Relaxed crystal structures

Co2Si (Pnma), relaxed in PBE:
{"group": "Pnma", "cell": {"a": 4.883, "b": 3.712, "c": 7.04}, "sites": [["Co", "4c", 0.0362, 0.25, 0.2175], ["Co", "4c", 0.1734, 0.25, 0.5647], ["Si", "4c", 0.2027, 0.25, 0.8943]]}

TiCoSi (Pnma), relaxed in PBE:
{"group": "Pnma", "cell": {"a": 6.118, "b": 3.71, "c": 6.891}, "sites": [["Ti", "4c", 0.0152, 0.25, 0.1911], ["Co", "4c", 0.1456, 0.25, 0.5653], ["Si", "4c", 0.2733, 0.25, 0.8859]]}

ScCoSi (Pnma), relaxed in PBE:
{"group": "Pnma", "cell": {"a": 6.439, "b": 3.986, "c": 6.839}, "sites": [["Sc", "4c", -0.007, 0.25, 0.1939], ["Co", "4c", 0.152, 0.25, 0.5615], ["Si", "4c", 0.2941, 0.25, 0.8902]]}

ScFeSi (Pnma), relaxed in PBE:
{"group": "Pnma", "cell": {"a": 6.538, "b": 4.054, "c": 6.653}, "sites": [["Sc", "4c", -0.0135, 0.25, 0.1914], ["Fe", "4c", 0.1528, 0.25, 0.5619], ["Si", "4c", 0.2992, 0.25, 0.8919]]}

ScVSi (Pnma), relaxed in PBE:
{"group": "Pnma", "cell": {"a": 6.947, "b": 3.534, "c": 8.08}, "sites": [["Sc", "4c", 0.0458, 0.25, 0.1687], ["V", "4c", 0.1137, 0.25, 0.557], ["Si", "4c", 0.2556, 0.25, 0.865]]}

ScTiSi (Pnma), relaxed in PBE:
{"group": "Pnma", "cell": {"a": 6.98, "b": 3.8, "c": 8.213}, "sites": [["Sc", "4c", 0.0421, 0.25, 0.1706], ["Ti", "4c", 0.1253, 0.25, 0.5588], ["Si", "4c", 0.253, 0.25, 0.8654]]}

Ti2Si (Pnma), relaxed in PBE:
{"group": "Pnma", "cell": {"a": 6.736, "b": 3.468, "c": 8.148}, "sites": [["Ti", "4c", 0.0476, 0.25, 0.1693], ["Ti", "4c", 0.129, 0.25, 0.5736], ["Si", "4c", 0.2447, 0.25, 0.8697]]}

TiVSi (Pnma), relaxed in PBE:
{"group": "Pnma", "cell": {"a": 6.609, "b": 3.311, "c": 7.938}, "sites": [["Ti", "4c", 0.0522, 0.25, 0.1665], ["V", "4c", 0.1241, 0.25, 0.5626], ["Si", "4c", 0.2483, 0.25, 0.8613]]}

YTiSi (Pnma), relaxed in PBE:
{"group": "Pnma", "cell": {"a": 7.237, "b": 3.991, "c": 8.526}, "sites": [["Y", "4c", 0.0395, 0.25, 0.1714], ["Ti", "4c", 0.1238, 0.25, 0.5522], ["Si", "4c", 0.2632, 0.25, 0.8661]]}

TiSi2 (Pnma), relaxed in PBE:
{"group": "Pnma", "cell": {"a": 5.791, "b": 3.541, "c": 8.543}, "sites": [["Si", "4c", 0.1491, 0.25, 0.1903], ["Si", "4c", 0.1293, 0.25, 0.5645], ["Ti", "4c", 0.1679, 0.25, 0.8762]]}

ZrSi2 (Pnma), relaxed in PBE:
{"group": "Pnma", "cell": {"a": 6.1, "b": 3.641, "c": 9.198}, "sites": [["Si", "4c", 0.1658, 0.25, 0.1788], ["Si", "4c", 0.1272, 0.25, 0.5634], ["Zr", "4c", 0.1656, 0.25, 0.8722]]}
